Relaxed crystal structures

Ce2OsAl3 (R-3m), relaxed in PBE:
{"group": "R-3m", "cell": {"a": 5.471, "c": 13.519}, "sites": [["Ce", "6c", 0, 0, 0.3712], ["Os", "3a", 0, 0, 0], ["Al", "9d", 0.5, 0, 0.5]]}
